Relaxed structures from a DFT study of F on O's site in a stack of monoclinic HfO2(010) between TiN(001) electrodes

They can include metastable forms and reference structures, such as a clean host or a free molecule. Learned potentials proposed many of the starting structures, and made any amorphous part.

A periodic cell (Hf56N60O112Ti60), relaxed in r2SCAN:
288
Lattice="10.59 0 0 3.6134 10.0883 0 0.1023 0.1834 29.9502" pbc="T T T"
Ti 3.37 1.384 0.038
N 10.137 4.477 0.001
Ti 8.096 4.897 0.039
N 6.034 5.301 0.019
Ti 3.971 5.801 0.016
N 12.494 6.156 0.035
Ti 6.351 7.411 0.036
Ti 8.727 9.091 0.025
N 6.653 9.477 0.031
N 9.492 0.244 0.075
Ti 7.449 0.659 0.056
N 5.383 1.086 0.074
Ti 9.773 2.356 0.081
Ti 5.775 3.174 0.059
Ti 1.55 4.115 0.074
N 10.787 8.661 0.073
Ti 4.555 9.84 0.08
Ti 12.776 8.25 0.178
N 7.466 0.678 2.149
N 3.353 1.51 2.099
Ti 1.298 1.93 2.102
N 9.834 2.37 2.13
Ti 7.781 2.789 2.125
N 5.726 3.2 2.119
Ti 3.669 3.627 2.07
N 1.612 4.036 2.121
Ti 10.153 4.48 2.128
N 8.093 4.887 2.111
Ti 6.039 5.305 2.124
N 3.982 5.721 2.107
N 10.457 6.567 2.134
Ti 8.403 6.985 2.122
N 6.357 7.392 2.113
Ti 4.312 7.808 2.109
N 12.825 8.245 2.148
N 8.711 9.079 2.143
Ti 6.672 9.489 2.141
N 4.599 9.917 2.132
Ti 9.514 0.282 2.167
Ti 5.404 1.086 2.164
Ti 12.509 6.126 2.159
Ti 10.745 8.659 2.176
N 5.425 1.099 4.244
Ti 3.362 1.53 4.225
N 1.317 1.942 4.218
Ti 9.85 2.365 4.239
N 7.798 2.786 4.24
Ti 5.738 3.216 4.23
N 3.684 3.622 4.225
Ti 1.638 4.046 4.23
Ti 8.111 4.893 4.248
N 6.052 5.304 4.229
Ti 4 5.717 4.239
Ti 6.362 7.399 4.249
N 4.308 7.823 4.232
Ti 4.61 9.923 4.24
N 9.536 0.264 4.261
Ti 7.488 0.679 4.273
N 10.164 4.469 4.251
N 12.533 6.147 4.264
Ti 10.47 6.572 4.293
N 8.419 6.984 4.262
Ti 12.839 8.252 4.267
N 10.782 8.666 4.285
Ti 8.732 9.062 4.274
N 6.671 9.503 4.254
Ti 5.435 1.098 6.322
N 3.383 1.525 6.333
Ti 1.337 1.962 6.316
N 5.757 3.205 6.342
N 1.653 4.052 6.339
Ti 6.063 5.313 6.336
Ti 4.326 7.819 6.348
N 4.629 9.937 6.348
Ti 9.564 0.267 6.365
N 7.5 0.687 6.367
N 9.867 2.37 6.35
Ti 7.801 2.796 6.356
Ti 3.706 3.615 6.364
Ti 10.202 4.469 6.375
N 8.126 4.881 6.358
N 4.014 5.726 6.366
Ti 12.551 6.16 6.376
N 10.492 6.567 6.397
Ti 8.433 6.969 6.42
N 6.376 7.406 6.37
N 12.859 8.257 6.37
Ti 10.786 8.67 6.422
N 8.735 9.085 6.372
Ti 6.679 9.517 6.379
Ti 7.495 0.77 8.402
N 5.45 1.087 8.418
Ti 3.39 1.517 8.404
N 1.339 1.974 8.394
Ti 9.897 2.383 8.409
Ti 5.791 3.173 8.41
Ti 1.674 4.024 8.396
Ti 8.111 4.803 8.408
N 6.093 5.29 8.437
Ti 10.53 6.5 8.445
N 4.322 7.841 8.448
Ti 12.946 8.288 8.419
Ti 8.703 9.161 8.395
Ti 4.64 9.964 8.417
N 7.817 2.778 8.515
N 3.739 3.598 8.529
Ti 4.07 5.75 8.464
Ti 6.298 7.383 8.455
N 9.573 0.293 8.58
N 10.23 4.462 8.581
N 12.571 6.214 8.59
N 8.442 6.949 8.605
N 10.777 8.698 8.576
N 6.688 9.517 8.587
O 1.85 4.24 10.435
O 3.361 1.518 10.472
O 9.674 2.417 10.506
O 5.815 3.098 10.525
O 4.014 5.562 10.484
O 4.666 9.996 10.496
O 7.647 0.72 10.611
O 8.329 4.708 10.62
O 6.433 7.529 10.558
O 12.76 8.42 10.615
O 10.508 6.631 10.695
Hf 10.704 8.857 10.698
Hf 3.836 3.461 10.772
Hf 8.223 6.752 10.757
O 8.673 8.896 10.787
Hf 6.609 9.646 10.842
Hf 12.875 6.35 11.03
Hf 9.84 0.392 11.101
Hf 7.666 2.81 11.232
Hf 10.591 4.162 11.2
O 11.464 2.575 12.306
O 11.901 5.372 12.613
O 8.786 1.468 12.812
O 3.88 3.881 12.817
O 3.316 6.832 12.765
O 10.972 8.865 12.827
O 9.422 4.105 12.887
O 8.323 6.714 12.901
O 6.136 9.187 12.852
O 13.912 9.504 12.866
O 4.538 1.199 12.961
O 6.841 3.615 12.958
Hf 4.513 8.108 13.772
Hf 10.532 2.72 13.963
Hf 5.212 2.826 13.964
Hf 2.802 5.229 14.05
Hf 9.735 7.755 13.979
Hf 8.035 4.933 14.185
Hf 12.374 10.018 14.187
Hf 3.578 0.131 14.327
O 4.597 6.238 14.786
O 9.839 6.071 14.915
O 10.363 1.053 15.063
O 11.895 3.775 15.125
O 8.451 8.785 15.168
O 3.15 8.678 15.308
O 5.037 1.295 15.415
O 9.221 3.726 15.427
O 3.958 3.844 15.365
O 6.585 3.758 15.402
O 11.061 8.743 15.389
O 5.786 8.826 15.384
O 2.438 1.295 15.456
O 7.822 1.197 15.571
O 7.196 6.21 15.63
O 12.498 6.183 15.672
Hf 5.41 5.185 16.344
Hf 10.794 5.075 16.395
Hf 4.538 10.164 16.419
Hf 6.284 0.129 16.461
Hf 2.775 2.854 16.807
Hf 7.173 7.86 16.837
Hf 12.493 7.857 16.844
Hf 8.011 2.85 16.885
O 1.072 1.801 17.514
O 10.783 6.812 17.504
O 5.489 6.871 17.503
O 6.432 1.739 17.693
O 8.614 9.239 17.821
O 1.591 4.236 17.883
O 4.22 4.249 17.878
O 9.515 4.231 17.899
O 13.91 9.27 17.863
O 6.852 4.254 17.975
O 5.981 9.316 17.954
O 11.279 9.272 17.986
O 3.723 1.787 18.243
O 9.033 1.764 18.264
O 2.85 6.834 18.323
O 8.135 6.825 18.313
Hf 5.436 2.895 19.024
Hf 10.732 2.86 18.99
Hf 4.573 7.921 19.016
Hf 9.866 7.888 18.995
Hf 2.874 5.11 19.423
Hf 8.15 5.084 19.442
Hf 7.289 10.164 19.411
Hf 12.566 10.161 19.433
O 10.699 1.13 20.079
O 4.606 6.17 20.079
O 9.891 6.168 20.101
O 5.381 1.158 20.152
O 1.45 3.746 20.416
O 6.743 3.722 20.484
O 9.385 3.704 20.549
O 3.216 8.782 20.524
O 5.866 8.793 20.453
O 8.52 8.787 20.521
O 11.153 8.775 20.493
O 4.097 3.744 20.565
O 8.069 1.144 20.928
O 2.773 1.151 20.865
O 7.236 6.182 20.889
O 12.578 6.182 20.925
Hf 1.043 0.141 21.569
Hf 5.547 5.134 21.594
Hf 10.837 5.12 21.56
Hf 9.96 10.206 21.599
Hf 2.849 2.823 22.043
Hf 7.249 7.901 21.993
Hf 12.56 7.913 22.021
Hf 8.171 2.833 22.115
O 1.111 1.85 22.676
O 10.874 6.814 22.733
O 5.516 6.878 22.69
O 6.429 1.779 22.834
O 9.569 4.328 23.023
O 3.39 9.377 23.028
O 1.711 4.246 23.079
O 6.903 4.243 23.103
O 4.28 4.272 23.101
O 6.074 9.339 23.063
O 8.677 9.332 23.078
O 11.355 9.291 23.11
O 8.202 6.86 23.433
O 9.243 1.814 23.531
O 3.715 1.82 23.582
O 2.9 6.957 23.592
Hf 10.859 3.037 24.213
Hf 9.904 7.904 24.163
Hf 4.667 8.106 24.161
Hf 5.442 2.909 24.277
Hf 2.981 5.201 24.539
Hf 8.161 5.145 24.592
Hf 7.322 10.069 24.621
Hf 12.583 10.089 24.64
O 11.846 4.789 25.448
O 5.178 1.249 25.518
O 4.733 6.557 25.522
O 0.958 1.861 25.634
O 9.371 3.768 25.63
O 6.797 3.918 25.605
O 9.616 6.348 25.569
O 8.543 8.724 25.6
O 11.124 8.881 25.563
O 5.852 9.05 25.605
O 4.123 3.953 25.714
O 3.291 8.882 25.686
O 7.968 1.351 25.754
Hf 10.002 10.17 26.625
Hf 6.072 5.442 26.932
Hf 10.545 4.853 27.056
Hf 7.946 2.86 27.22
Hf 8.534 7.271 27.24
Hf 4.597 8.131 27.22
Hf 1.216 1.831 27.627
O 8.177 5.067 27.73
O 3.24 1.821 27.804
Hf 3.761 3.752 27.785
O 6.477 7.376 27.752
O 9.924 2.801 27.883
O 5.884 3.513 27.889
O 1.688 4.048 27.877
O 4.172 5.937 27.859
O 10.434 6.648 27.923
O 4.561 9.99 27.939
O 8.955 9.154 27.994
O 7.382 1.07 28.055
N 4.357 8.001 29.779
N 1.36 2.074 29.896
N 7.878 2.98 29.901
N 3.759 3.798 29.898
Ti 10.576 6.762 29.945
N 8.493 7.161 29.884
